Relaxed surfaces of Be2SnSiAs4 (I-4)

Miller indices refer to the conventional cell with roughly a = 5.5 Å, c = 11.0 Å. A slab's termination, or an adsorbate's site, needn't be the most stable one. Unless it was free, the lattice is the bulk crystal's, which may come from another functional.

A (110) slab (12 As, 6 Be, 3 Si and 3 Sn atoms), relaxed in r2SCAN+rVV10 with the first 8 atoms held:
24
Lattice="6.6955 0 0 -2.24 6.3097 0 0 0 24.1985" pbc="T T F"
As 3.379 2.277 11.002
Be 3.348 0 11.212
Si -1.12 3.155 11.212
As -1.028 5.519 11.423
Be 0 0 13.143
Sn 2.228 3.155 13.143
As 2.281 5.738 13.09
As -0.189 2.24 13.196
As -1.134 5.493 7.029
As 3.304 2.431 7.213
Si 3.056 0.245 7.785
Be 5.282 3.346 7.793
As 0.069 2.581 9.245
Be 2.263 3.096 9.196
Sn 4.447 6.309 9.25
As 2.053 5.344 9.343
As -1.058 5.378 14.884
Be -1.089 3.094 15.134
Si 1.117 6.306 15.087
As 3.446 2.363 15.303
Be 1.902 3.314 16.547
Sn 6.476 0.296 16.647
As 1.96 5.471 17.112
As -0.09 2.723 17.201

A (100) slab (16 As, 8 Be, 4 Si and 4 Sn atoms), relaxed in r2SCAN+rVV10:
32
Lattice="5.4618 0 0 0 10.9387 0 0 0 25.576" pbc="T T F"
As 1.995 1.811 7.233
As 3.842 3.564 7.369
Sn 3.218 10.719 8.594
Si 0.142 2.61 8.745
Be 3.058 5.015 8.867
Be 4.916 8.815 9.144
As 3.872 6.94 9.765
As 1.506 4.056 10.016
As 1.259 9.659 10.083
As 4.289 1.408 10.328
Be 2.801 2.733 11.421
Sn 5.398 5.53 11.406
Si 2.615 8.223 11.392
Be 0.06 0.014 11.481
As 1.327 1.472 12.617
As 4.27 9.479 12.65
As 3.923 4.01 12.926
As 1.404 6.942 12.959
Be 2.671 5.483 14.095
Sn 2.795 0.061 14.17
Si 0.116 2.754 14.184
Be 5.391 8.202 14.155
As 3.904 6.877 15.248
As 1.472 4.19 15.493
As 1.225 9.526 15.56
As 4.321 1.471 15.811
Be 3.277 3.346 16.432
Be 5.135 10.484 16.709
Si 2.589 8.079 16.831
Sn 4.975 5.25 16.982
As 4.351 9.033 18.207
As 0.736 7.28 18.343

A (121) slab (20 As, 10 Be, 5 Si and 5 Sn atoms), relaxed in r2SCAN+rVV10 with the first 15 atoms held:
40
Lattice="6.6955 0 0 -0.0123 10.2222 0 0 0 25.9982" pbc="T T F"
As 4.402 4.929 10.944
Be 2.228 4.38 11.111
As 3.304 8.923 11.57
Si 1.108 8.031 11.707
As 2.417 2.286 11.908
Sn 0 1.459 12.303
As 1.015 5.763 12.405
Be 5.575 5.11 12.899
As 6.63 9.309 13.328
Be 4.455 8.76 13.494
As 5.544 3.081 13.953
Si 3.348 2.189 14.09
As 4.645 6.666 14.292
Sn 2.228 5.839 14.686
As 3.243 10.143 14.789
As 4.387 4.347 7.217
As 3.427 6.65 7.49
Sn 2.427 2.799 7.965
As 2.392 0.329 8.314
Be 1.481 6.504 8.554
Be 0.375 0.114 9.086
As 0.943 4.481 9.163
Si 5.444 3.677 9.314
As 0.219 8.131 9.494
Sn 4.425 7.264 9.837
As 5.453 1.362 9.937
Be 3.303 0.727 10.468
Be 1.102 9.479 15.238
As 2.147 3.465 15.689
Be 6.629 3.008 15.958
As 0.936 7.43 16.275
Si 5.448 6.417 16.528
As 0.189 0.874 16.572
Sn 4.56 10.071 17.123
Be 3.676 3.352 17.306
As 5.639 4.313 17.492
Be 2.3 8.135 17.816
Si 1.764 0.129 18.11
As 4.42 7.73 18.207
As 3.414 1.602 18.718

A (102) slab (24 As, 12 Be, 6 Si and 6 Sn atoms), relaxed in r2SCAN+rVV10 with the first 16 atoms held:
48
Lattice="5.4618 0 0 0 15.459 0 0 0 24.2643" pbc="T T F"
As 4.283 5.83 11.005
Sn 0 0.011 11.139
As 3.985 2.131 11.064
Be 0 3.875 11.139
Be 0 7.74 11.139
Si 0 11.605 11.139
As 3.91 13.403 11.162
As 4.207 9.597 11.327
As 1.552 11.63 12.937
As 1.254 7.931 12.996
Si 2.731 1.946 13.072
As 1.179 3.743 13.094
Sn 2.731 5.81 13.072
Be 2.731 9.675 13.072
Be 2.731 13.54 13.072
As 1.477 15.397 13.26
As 4.237 9.686 6.942
As 3.882 1.695 7.099
As 3.796 6.015 7.092
As 3.967 13.433 7.195
Sn 5.116 3.872 7.657
Be 5.108 7.797 7.675
Be 5.114 11.573 7.679
Si 5.101 15.279 7.777
As 1.582 0.014 9.054
Sn 2.835 9.697 9.081
As 1.28 11.799 9.146
Be 2.749 1.943 9.16
Si 2.729 5.843 9.203
As 1.22 7.647 9.235
Be 2.742 13.52 9.183
As 1.519 3.797 9.404
As 4.279 1.988 14.896
As 4.071 13.729 14.907
Be 5.46 0.059 15.003
As 3.918 9.496 15.004
Sn 0.022 11.542 15.047
Be 0.063 3.89 15.086
Si 0.053 7.73 15.079
As 4.217 5.737 15.223
Be 2.376 5.916 16.488
Be 2.402 9.618 16.547
Si 2.38 13.522 16.464
Sn 2.321 2.068 16.599
As 1.287 7.785 17.021
As 1.11 4.181 17.147
As 1.054 15.298 17.111
As 1.47 11.559 17.259

A (211) slab (20 As, 10 Be, 5 Si and 5 Sn atoms), relaxed in r2SCAN+rVV10 with the first 15 atoms held:
40
Lattice="6.6955 0 0 0.0123 10.2222 0 0 0 25.8685" pbc="T T F"
Be 5.588 5.112 10.716
As 3.452 5.924 10.82
Be 4.468 1.462 11.312
As 2.293 1.971 11.577
Si 3.36 8.033 11.908
As 1.163 8.767 12.434
Sn 2.24 4.383 12.504
As 6.519 5.25 12.8
Be 1.12 0.732 13.1
As 5.68 1.544 13.204
Be 0.012 7.304 13.696
As 4.533 7.813 13.961
Si 5.588 3.653 14.292
As 3.391 4.387 14.818
Sn 4.468 0.003 14.888
As 3.179 7.463 7.318
Sn 4.424 3.612 7.852
As 1.857 3.768 7.888
Si 4.907 6.19 7.932
As 1.149 0.153 8.253
Be 3.068 9.257 8.639
Be 2.339 5.849 8.799
As 0.124 6.369 9.236
Si 1.184 2.17 9.495
As 5.651 2.902 10.044
Sn 0.075 8.841 10.054
As 4.315 9.63 10.432
As 2.06 0.938 15.037
Be 3.429 6.549 15.532
As 1.31 7.428 15.662
Be 2.273 2.869 16.133
As 0.046 3.518 16.379
Si 1.323 9.633 16.637
Sn 6.285 6.038 17.005
As 5.807 10.218 17.174
Be 5.301 2.125 17.393
As 4.002 6.675 17.795
Be 4.255 8.853 17.891
As 3.244 2.261 18.047
As 2.591 10.157 18.551

A (100) slab (16 As, 8 Be, 4 Si and 4 Sn atoms), relaxed in r2SCAN+rVV10:
32
Lattice="5.4618 0 0 0 10.9387 0 0 0 25.576" pbc="T T F"
As 0.519 1.234 7.234
As 4.554 10.106 7.254
Sn 2.585 0.209 8.638
Si 5.066 2.901 8.879
Be 5.138 8.706 8.92
Be 3.454 4.667 9.065
As 4.017 6.847 9.706
As 1.567 3.859 9.926
As 1.264 9.5 10.174
As 4.057 1.429 10.42
Sn 0.109 5.451 11.364
Si 2.775 8.136 11.364
Be 5.405 10.904 11.423
Be 2.657 2.696 11.549
As 1.175 1.414 12.644
As 4.26 9.475 12.685
As 3.933 4.005 12.891
As 1.556 6.883 12.932
Be 0.074 8.166 14.027
Si 5.418 2.666 14.212
Be 2.788 5.435 14.153
Sn 2.622 10.92 14.212
As 4.135 6.899 15.156
As 1.467 4.031 15.402
As 1.164 9.328 15.65
As 4.176 1.378 15.87
Be 4.739 10.137 16.511
Be 3.054 3.236 16.656
Si 3.127 8.37 16.697
Sn 0.146 5.679 16.938
As 3.639 4.637 18.322
As 2.211 6.704 18.342

A (101) slab (12 As, 6 Be, 3 Si and 3 Sn atoms), relaxed in r2SCAN+rVV10 with the first 8 atoms held:
24
Lattice="5.4618 0 0 -2.7309 6.1132 0 0 0 28.194" pbc="T T F"
Be 2.731 0.007 12.027
As -1.477 4.441 12.506
Sn 0 2.453 13.248
As 3.91 0.5 13.923
Si 2.731 4.9 14.47
As 1.477 3.054 15.283
Be 2.731 1.233 15.691
As -1.179 5.492 16.167
As 1.042 0.657 7.559
Sn 0.249 4.858 7.964
Be 2.537 2.048 8.072
As 4.088 3.035 9.14
Si 0.013 1.148 9.637
As 1.389 5.464 10.347
Be 2.703 3.71 10.816
As 1.577 1.809 11.31
Be 0.008 3.689 16.898
As 4.003 2.01 17.352
Sn 0.029 0.059 18.159
As 1.22 4.185 18.797
Si 2.807 2.446 19.374
Be -0.385 4.742 20.231
As 1.398 0.735 20.26
As -1.093 2.861 21.075

A (001) slab (24 As, 12 Be, 6 Si and 6 Sn atoms), relaxed in r2SCAN+rVV10 with the first 20 atoms held:
48
Lattice="5.4618 0 0 0 10.9237 0 0 0 30.6881" pbc="T T F"
Sn 0 0 12.609
Be 2.731 2.731 12.609
Sn 0 5.462 12.609
Be 2.731 8.193 12.609
As 3.985 1.552 14.056
As 1.477 3.91 14.056
As 3.985 7.013 14.056
As 1.477 9.372 14.056
Si 2.731 0 15.344
Be 0 2.731 15.344
Si 2.731 5.462 15.344
Be 0 8.193 15.344
As 1.179 1.254 16.632
As 4.283 4.207 16.632
As 1.179 6.716 16.632
As 4.283 9.669 16.632
Be 0 0 18.079
Sn 2.731 2.731 18.079
Be 0 5.462 18.079
Sn 2.731 8.193 18.079
Sn 4.465 8.671 7.117
As 4.205 1.352 8.364
As 0.907 4.666 8.44
As 1.408 9.334 8.426
As 4.498 6.377 8.691
Be 0.515 0.337 9.071
Si 5.297 2.924 9.73
Be 2.983 0.144 9.824
Be 2.604 5.444 9.826
Si 0.111 8.084 9.994
As 1.461 1.531 11.013
As 3.92 9.43 11.141
As 3.807 4.032 11.187
As 1.65 6.892 11.263
As 1.227 4.316 19.447
As 4.201 6.653 19.515
As 4.263 1.183 19.562
As 1.274 9.724 19.593
Be 2.641 5.524 20.713
Be 3.068 10.563 20.702
Si 0.028 2.839 20.86
Si 5.408 8.171 20.895
As 3.671 3.967 21.96
As 1.298 6.655 22.142
As 4.232 9.607 22.344
Be 2.754 8.132 22.504
As 1.711 2.484 22.607
Sn 0.249 4.592 23.813

A (110) slab (20 As, 10 Be, 5 Si and 5 Sn atoms), relaxed in r2SCAN+rVV10 with the first 16 atoms held:
40
Lattice="6.6955 0 0 -2.24 6.3097 0 0 0 31.9227" pbc="T T F"
Be 0 0 13.143
Sn 2.228 3.155 13.143
As 2.281 5.738 13.09
As -0.189 2.24 13.196
As -1.089 5.432 14.864
Si 3.348 0 15.074
Be -1.12 3.155 15.074
As 3.44 2.364 15.285
Sn 0 0 17.005
As 0.053 2.584 16.952
Be 2.228 3.155 17.005
As 2.039 5.395 17.059
As 3.379 2.277 18.726
Be 3.348 0 18.936
Si -1.12 3.155 18.936
As -1.028 5.519 19.147
As -1.139 5.496 7.014
As 3.299 2.434 7.203
Si 3.044 0.252 7.784
Be 5.274 3.353 7.796
Sn 6.674 0.008 9.228
Be 2.251 3.107 9.18
As 0.058 2.59 9.256
As 2.041 5.354 9.352
As 3.369 2.287 10.979
Be 3.339 0.006 11.241
Si 5.568 3.16 11.232
As -1.044 5.531 11.398
As 2.272 5.753 20.791
As -0.184 2.245 20.924
Sn 2.234 3.171 20.868
Be 4.446 6.305 20.86
As -1.062 5.383 22.601
Si 3.353 0.007 22.793
Be -1.09 3.102 22.857
As 3.446 2.373 23.027
Be 1.901 3.322 24.267
Sn 6.474 0.306 24.362
As 1.956 5.482 24.819
As -0.089 2.731 24.926

A (102) slab (36 As, 18 Be, 9 Si and 9 Sn atoms), relaxed in r2SCAN+rVV10 with the first 24 atoms held:
72
Lattice="5.4618 0 0 0 15.459 0 0 0 30.0615" pbc="T T F"
As 1.552 11.63 12.937
As 1.254 7.931 12.996
Si 2.731 1.946 13.072
As 1.179 3.743 13.094
Sn 2.731 5.81 13.072
Be 2.731 9.675 13.072
Be 2.731 13.54 13.072
As 1.477 15.397 13.26
As 4.283 1.971 14.87
As 3.985 13.73 14.928
Be 0 0.016 15.004
Be 0 3.881 15.004
Si 0 7.745 15.004
As 3.91 9.543 15.027
Sn 0 11.61 15.004
As 4.207 5.738 15.192
As 1.552 7.771 16.802
Sn 2.731 1.951 16.937
As 1.254 4.071 16.861
Be 2.731 5.816 16.937
Be 2.731 9.681 16.937
Si 2.731 13.545 16.937
As 1.179 15.343 16.959
As 1.477 11.537 17.124
As 4.243 9.672 6.919
As 3.869 1.684 7.096
As 3.778 6.004 7.097
As 3.951 13.427 7.185
Sn 5.095 3.86 7.667
Be 5.094 7.784 7.676
Be 5.1 11.569 7.666
Si 5.089 15.267 7.778
Sn 2.809 9.694 9.033
As 1.565 0.003 9.062
As 1.264 11.793 9.133
Be 2.726 1.936 9.154
Si 2.716 5.833 9.211
As 1.208 7.64 9.24
Be 2.738 13.51 9.184
As 1.498 3.79 9.416
As 3.97 2.113 11.048
As 4.281 5.831 11.009
Be 5.455 7.77 11.145
Si 0.007 11.572 11.142
Be 5.434 3.864 11.161
As 3.908 13.378 11.155
Sn 5.449 15.447 11.157
As 4.158 9.598 11.288
Be 5.436 0.022 18.841
As 3.966 9.86 18.811
Be 5.446 11.611 18.845
As 4.263 13.571 18.757
Si 5.46 3.914 18.857
As 3.894 5.698 18.903
Sn 0.017 7.756 18.892
As 4.206 1.899 19.056
As 1.321 0.219 20.688
As 1.54 3.936 20.693
Be 2.723 2.005 20.791
As 1.169 11.437 20.788
Be 2.798 5.831 20.898
Si 2.772 9.677 20.895
Sn 2.723 13.49 20.861
As 1.485 7.68 21.048
Si 5.096 0.018 22.253
Be 5.095 7.859 22.303
Be 5.121 11.564 22.34
Sn 5.044 4.015 22.395
As 4.01 9.735 22.832
As 3.771 1.787 22.909
As 3.836 6.121 22.969
As 4.196 13.508 23.055

A (121) slab (32 As, 16 Be, 8 Si and 8 Sn atoms), relaxed in r2SCAN+rVV10 with the first 24 atoms held:
64
Lattice="6.6955 0 0 -0.0123 10.2222 0 0 0 33.1499" pbc="T T F"
As 6.63 9.309 13.328
Be 4.455 8.76 13.494
As 5.544 3.081 13.953
Si 3.348 2.189 14.09
As 4.645 6.666 14.292
Sn 2.228 5.839 14.686
As 3.243 10.143 14.789
Be 1.108 9.49 15.282
As 2.174 3.467 15.712
Be 0 2.918 15.878
As 1.077 7.461 16.337
Si 5.575 6.569 16.474
As 0.189 0.824 16.676
Sn 4.455 10.219 17.07
As 5.483 4.301 17.173
Be 3.348 3.648 17.666
As 4.402 7.847 18.096
Be 2.228 7.298 18.262
As 3.317 1.619 18.721
Si 1.12 0.727 18.858
As 2.417 5.204 19.059
Sn 0 4.377 19.454
As 1.015 8.681 19.557
Be 5.575 8.028 20.05
As 4.381 4.349 7.31
As 3.413 6.648 7.529
Sn 2.355 2.826 7.941
As 2.367 0.347 8.305
Be 1.47 6.506 8.598
Be 0.362 0.126 9.088
As 0.92 4.496 9.232
Si 5.403 3.728 9.426
As 0.217 8.141 9.521
Sn 4.442 7.243 9.848
As 5.429 1.383 9.931
Be 3.287 0.726 10.43
As 4.364 4.978 11.1
Be 2.209 4.372 11.165
As 3.321 8.92 11.507
Si 1.121 8.027 11.73
As 2.413 2.264 11.893
Sn 6.671 1.461 12.274
As 0.993 5.763 12.418
Be 5.58 5.12 12.97
As 6.636 2.003 20.443
Be 4.47 1.435 20.654
As 5.558 6.012 21.116
Si 3.368 5.084 21.244
As 4.636 9.566 21.427
Sn 2.229 8.765 21.858
As 3.322 2.819 21.98
Be 1.133 2.171 22.358
As 2.165 6.374 22.838
Be 6.651 5.928 23.113
As 0.95 0.136 23.434
As 0.216 3.793 23.71
Si 5.453 9.345 23.666
Sn 4.611 2.777 24.315
Be 3.671 6.26 24.475
As 5.631 7.234 24.621
Be 2.318 0.842 24.972
Si 1.79 3.056 25.254
As 4.438 0.419 25.36
As 3.429 4.525 25.9
